Relaxed structures from a DFT study of the aqueous cleavage of the Si-O bond of SiF3-OSi(OH)3 (a cluster model of SiO2) by F⁻; 3 further explicit waters

They can include metastable forms and fragments. Learned potentials proposed many of the starting structures.

The reactants' complex (4 F, 9 H, 7 O and 2 Si atoms, charge -1, singlet), relaxed in B3LYP-D4 in a continuum of water:
22
pbc="F F F"
O 0.86 -2.174 -0.472
Si -0.282 -1.778 0.611
O -1.171 -3.132 0.805
O 0.277 -1.238 2.027
O -1.245 -0.589 -0.034
Si -2.133 -0.014 -1.205
F -1.574 -0.25 -2.67
F -2.515 1.512 -1.015
F -3.544 -0.763 -1.211
F 2.007 0.564 1.853
O 2.482 -0.064 -0.675
O 0.412 2.472 1.105
O 0.335 1.518 -1.445
H 1.544 -1.46 -0.633
H -1.925 -3.123 1.414
H 0.982 -0.501 2.01
H 0.328 2.238 -2.092
H 1.833 0.538 -1.107
H -0.433 2.327 1.557
H 1.02 1.761 1.453
H 0.313 1.959 -0.558
H 2.431 0.199 0.281

The products' complex (4 F, 9 H, 7 O and 2 Si atoms, charge -1, singlet), relaxed in B3LYP-D4 in a continuum of water:
22
pbc="F F F"
O 1.421 -1.264 1.984
Si 1.771 -1.184 0.385
O 3.034 -2.195 0.129
O 2.318 0.265 -0.121
O 0.411 -1.605 -0.43
Si -2.216 0.622 1.271
F -1.857 2.073 0.564
F -3.829 0.825 0.84
F -0.576 0.547 1.78
F -2.65 0.627 2.851
O -0.035 -0.221 -2.674
O 0.442 2.005 -1.091
O -2.103 -0.761 0.388
H 0.653 -0.708 2.226
H 2.995 -3.088 0.503
H 1.663 0.94 -0.424
H 0.258 -1.186 -1.324
H 0.051 0.658 -2.237
H -0.311 2.18 -0.495
H 0.722 2.871 -1.426
H -0.963 -0.281 -2.945
H -1.2 -1.121 0.246

An intermediate (4 F, 9 H, 7 O and 2 Si atoms, charge -1, singlet), relaxed in B3LYP-D4 in a continuum of water:
22
pbc="F F F"
O -1.867 -0.486 1.781
Si -0.891 0.767 1.423
O 0.618 0.619 2.031
O -1.624 2.046 2.139
O -0.795 0.904 -0.202
Si -0.13 1.873 -1.353
F -1.089 2.777 -2.318
F 0.028 3.185 -0.292
F 1.485 1.905 -1.606
F -0.237 0.603 -2.503
O 2.308 -0.813 0.501
O 0.566 -1.769 -1.417
O -1.242 -2.731 0.434
H -1.666 -1.345 1.321
H 1.274 0.1 1.49
H -1.222 2.915 1.994
H -0.592 -2.441 -0.251
H 2.945 -0.23 0.061
H 0.24 -0.973 -1.89
H 0.899 -2.368 -2.103
H -0.758 -3.363 0.988
H 1.749 -1.176 -0.228

An intermediate (4 F, 9 H, 7 O and 2 Si atoms, charge -1, singlet), relaxed in B3LYP-D4 in a continuum of water:
22
pbc="F F F"
O -0.47 1.683 -1.458
Si -0.894 0.115 -1.197
O -2.506 0.174 -0.827
O -0.755 -0.784 -2.555
O -0.039 -0.497 0.015
Si 1.324 -0.173 1.008
F 1.371 -1.785 1.505
F 2.529 0.192 2.139
F 2.468 -0.453 -0.225
F 1.272 1.503 0.611
O -2.342 0.97 1.865
O 1.859 -1.543 -2.658
O 0.095 0.182 2.435
H 0.205 1.976 -0.814
H -3.028 -0.638 -0.914
H 0.162 -1.131 -2.709
H -2.444 1.934 1.897
H -2.552 0.72 0.937
H 2.137 -1.209 -1.777
H 1.994 -2.502 -2.616
H -0.83 0.517 2.198
H 0.447 0.752 3.138

An intermediate (4 F, 9 H, 7 O and 2 Si atoms, charge -1, singlet), relaxed in B3LYP-D4 in a continuum of water:
22
pbc="F F F"
O 1.659 0.166 1.909
Si 1.679 -0.165 0.319
O 1.866 -1.733 -0.048
O 2.922 0.552 -0.464
O 0.218 0.414 -0.252
Si -1.547 0.727 0.684
F -1.555 2.225 -0.093
F -1.335 -0.819 1.372
F -2.192 0.005 -0.696
F -3.058 0.941 1.374
O 0.101 0.598 -2.847
O -0.414 -3.117 0.293
O -0.652 1.369 2.027
H 0.821 0.659 2.161
H 1.07 -2.322 0.055
H 3.112 1.482 -0.271
H 0.129 0.496 -1.257
H -0.787 0.373 -3.171
H -0.919 -2.351 0.64
H -0.838 -3.338 -0.55
H 0.249 1.51 -3.143
H -0.529 2.326 1.96

An intermediate (4 F, 9 H, 7 O and 2 Si atoms, charge -1, singlet), relaxed in B3LYP-D4 in a continuum of water:
22
pbc="F F F"
O -0.123 -1.746 1.573
Si 0.944 -0.473 1.553
O 0.719 0.518 2.846
O 2.414 -1.191 1.694
O 0.697 0.293 0.181
Si -0.049 1.743 -0.444
F -0.232 2.395 1.157
F -1.668 1.018 -0.206
F -0.846 3.125 -1.063
F 1.454 2.537 -0.576
O -1.828 -1.488 -0.391
O 0.052 1.054 -2.06
O -0.404 -1.476 -2.435
H -0.143 -2.364 2.318
H 0.305 1.358 2.556
H 3.183 -0.627 1.859
H -1.247 -1.754 0.387
H -1.883 -0.478 -0.305
H -0.167 -0.492 -2.34
H -0.376 1.616 -2.719
H -1.23 -1.607 -1.263
H 0.427 -1.963 -2.32
